Relaxed structures: Fm-3m Cu(110) on P42/mnm TiO2(110)

6 cells of Cu(110) on 3 of TiO2(110), with [1-1-1] along [1-10]; the film is strained by +4.9% and +1.5% in the plane and −1.7% along its normal. The learned potential PET-MAD placed the film on the substrate, for up to three pairs of terminations. DFT then relaxed up to 6 Å on each side of the interface, with the rest of the substrate held and the rest of the film rigid, and the same atoms of each slab alone.

The interface (Cu60O72Ti36), relaxed in r2SCAN+rVV10:
168
Lattice="0 6.4877 0 -8.8722 0 0 0 0 44.8" pbc="T T F"
O -8.862 6.484 6.825
O -5.905 6.484 6.825
O -2.947 6.484 6.825
Ti -7.375 0.003 7.887
Ti -4.418 0.003 7.887
Ti -1.461 0.003 7.887
O -7.389 2.026 7.953
O -4.431 2.026 7.953
O -1.474 2.026 7.953
O -7.388 4.46 7.959
O -4.43 4.46 7.959
O -1.473 4.46 7.959
Ti -8.869 3.245 8.281
Ti -5.911 3.245 8.281
Ti -2.954 3.245 8.281
O -5.915 0.003 9.364
O -2.957 0.003 9.364
O 0 0.003 9.364
O -5.915 3.242 10.078
O -2.957 3.242 10.078
O 0 3.242 10.078
Ti -8.861 6.487 11.216
Ti -5.903 6.487 11.216
Ti -2.946 6.487 11.216
O -7.394 1.298 11.325
O -4.436 1.298 11.325
O -1.479 1.298 11.325
O -7.394 5.187 11.324
O -4.437 5.187 11.324
O -1.48 5.187 11.324
Ti -7.394 3.243 11.436
Ti -4.437 3.243 11.436
Ti -1.479 3.243 11.436
O -5.915 3.244 12.612
O -2.957 3.244 12.612
O 0 3.244 12.612
O -5.915 0 13.316
O -2.957 0 13.316
O 0 0 13.316
Ti -7.394 0 14.586
Ti -4.436 0 14.586
Ti -1.479 0 14.586
O -7.394 1.974 14.586
O -4.436 1.974 14.586
O -1.479 1.974 14.586
Ti -5.915 3.244 14.586
Ti -2.957 3.244 14.586
Ti 0 3.244 14.586
O -7.394 4.514 14.586
O -4.436 4.514 14.586
O -1.479 4.514 14.586
O -5.915 0 15.856
O -2.957 0 15.856
O 0 0 15.856
O -5.915 3.244 16.56
O -2.957 3.244 16.56
O 0 3.244 16.56
Ti -5.915 0 17.83
Ti -2.957 0 17.83
Ti 0 0 17.83
O -7.394 1.27 17.83
O -4.436 1.27 17.83
O -1.479 1.27 17.83
Ti -7.394 3.244 17.83
Ti -4.436 3.244 17.83
Ti -1.479 3.244 17.83
O -7.394 5.218 17.83
O -4.436 5.218 17.83
O -1.479 5.218 17.83
O -5.915 3.244 19.1
O -2.957 3.244 19.1
O 0 3.244 19.1
O -5.915 0 19.804
O -2.957 0 19.804
O 0 0 19.804
Ti -7.394 0.014 21.02
Ti -4.44 0.02 21.004
Ti -1.474 0.012 21.004
O -7.391 1.962 21.086
O -4.438 1.963 21.083
O -1.482 1.96 21.077
Ti -0.004 3.247 21.082
Ti -5.913 3.262 21.083
Ti -2.959 3.256 21.113
O -7.396 4.524 21.088
O -4.433 4.527 21.08
O -1.478 4.524 21.086
O -2.957 0.001 22.378
O -0.007 0 22.376
O -5.908 6.487 22.376
O -0.017 3.225 23.043
O -5.897 3.259 23.042
O -2.957 3.241 23.062
Ti -8.866 0.005 24.194
Ti -5.921 6.479 24.194
Ti -2.957 6.487 24.182
Ti -7.394 3.241 24.355
Ti -4.456 3.222 24.388
Ti -1.458 3.263 24.388
O -7.384 5.248 24.45
O -7.403 1.235 24.452
O -4.426 1.229 24.48
O -1.478 1.241 24.509
O -4.435 5.242 24.504
O -1.489 5.254 24.473
O -5.934 3.158 25.575
O -2.957 3.244 25.635
O -8.852 3.329 25.576
Cu -6.545 2.133 27.125
Cu -2.267 2.109 27.15
Cu -8.232 4.371 27.118
Cu -3.636 4.394 27.147
Cu -5.116 0.012 27.2
Cu -0.786 0.004 27.201
Cu -7.388 0.008 28.21
Cu -2.952 0.008 28.317
Cu -8.856 2.145 28.287
Cu -5.92 4.361 28.285
Cu -4.421 2.168 28.374
Cu -1.482 4.338 28.372
Cu -6.663 2.17 29.524
Cu -2.197 2.163 29.547
Cu -8.114 4.339 29.521
Cu -3.707 4.344 29.545
Cu -5.187 0.011 29.578
Cu -0.718 0.01 29.579
Cu -7.389 0.012 30.773
Cu -2.953 0.012 30.797
Cu -8.863 2.181 30.777
Cu -4.431 2.17 30.8
Cu -5.915 4.33 30.776
Cu -1.474 4.341 30.799
Cu -5.175 0.005 32.005
Cu -0.732 0.02 32.005
Cu -6.653 2.175 31.991
Cu -2.211 2.179 32
Cu -8.126 4.338 31.99
Cu -3.695 4.334 31.999
Cu -7.389 0.012 33.239
Cu -2.953 0.012 33.239
Cu -8.868 2.175 33.239
Cu -4.432 2.175 33.239
Cu -5.91 4.337 33.239
Cu -1.474 4.337 33.239
Cu -5.171 0.011 34.458
Cu -0.735 0.011 34.458
Cu -6.65 2.173 34.458
Cu -2.214 2.173 34.458
Cu -8.129 4.336 34.458
Cu -3.692 4.336 34.458
Cu -7.39 0.011 35.665
Cu -2.954 0.011 35.665
Cu -8.868 2.173 35.665
Cu -4.432 2.173 35.665
Cu -5.911 4.336 35.665
Cu -1.475 4.336 35.665
Cu -5.173 0.006 36.961
Cu -0.737 0.006 36.961
Cu -6.652 2.169 36.961
Cu -2.216 2.169 36.961
Cu -8.131 4.331 36.961
Cu -3.695 4.331 36.961
Cu -7.392 0.006 38.043
Cu -2.956 0.006 38.043
Cu -8.871 2.168 38.043
Cu -4.435 2.168 38.043
Cu -5.914 4.331 38.043
Cu -1.478 4.331 38.043

The strained slab of Fm-3m Cu(110) alone (Cu60), relaxed in r2SCAN+rVV10:
60
Lattice="0 6.4877 0 -8.8722 0 0 0 0 24" pbc="T T F"
Cu -5.175 0.022 6.582
Cu -0.739 0.022 6.582
Cu -6.654 2.185 6.582
Cu -2.218 2.185 6.582
Cu -8.132 4.348 6.582
Cu -3.696 4.348 6.582
Cu -7.392 0.022 7.663
Cu -2.956 0.022 7.663
Cu -8.87 2.185 7.663
Cu -4.434 2.185 7.663
Cu -5.913 4.347 7.663
Cu -1.477 4.347 7.663
Cu -5.173 0.023 8.96
Cu -0.736 0.023 8.96
Cu -6.651 2.186 8.96
Cu -2.215 2.186 8.96
Cu -8.13 4.348 8.96
Cu -3.694 4.348 8.96
Cu -7.39 0.024 10.161
Cu -2.954 0.024 10.161
Cu -8.869 2.187 10.161
Cu -4.433 2.187 10.161
Cu -5.912 4.349 10.161
Cu -1.476 4.349 10.161
Cu -5.172 0.025 11.388
Cu -0.736 0.025 11.388
Cu -6.651 2.188 11.388
Cu -2.215 2.188 11.388
Cu -8.13 4.35 11.388
Cu -3.693 4.35 11.388
Cu -7.39 0.026 12.613
Cu -2.954 0.026 12.613
Cu -8.869 2.189 12.613
Cu -4.433 2.189 12.613
Cu -5.912 4.351 12.613
Cu -1.475 4.351 12.613
Cu -5.172 0.025 13.832
Cu -0.736 0.025 13.832
Cu -6.651 2.187 13.832
Cu -2.215 2.187 13.832
Cu -8.13 4.35 13.832
Cu -3.693 4.35 13.832
Cu -7.391 0.025 15.039
Cu -2.954 0.025 15.039
Cu -8.869 2.187 15.039
Cu -4.433 2.187 15.039
Cu -5.912 4.35 15.039
Cu -1.476 4.35 15.039
Cu -5.174 0.02 16.335
Cu -0.738 0.02 16.335
Cu -6.653 2.183 16.335
Cu -2.217 2.183 16.335
Cu -8.132 4.345 16.335
Cu -3.696 4.345 16.335
Cu -7.394 0.02 17.418
Cu -2.957 0.02 17.418
Cu -4.436 2.182 17.418
Cu 0 2.182 17.418
Cu -5.915 4.345 17.418
Cu -1.479 4.345 17.418
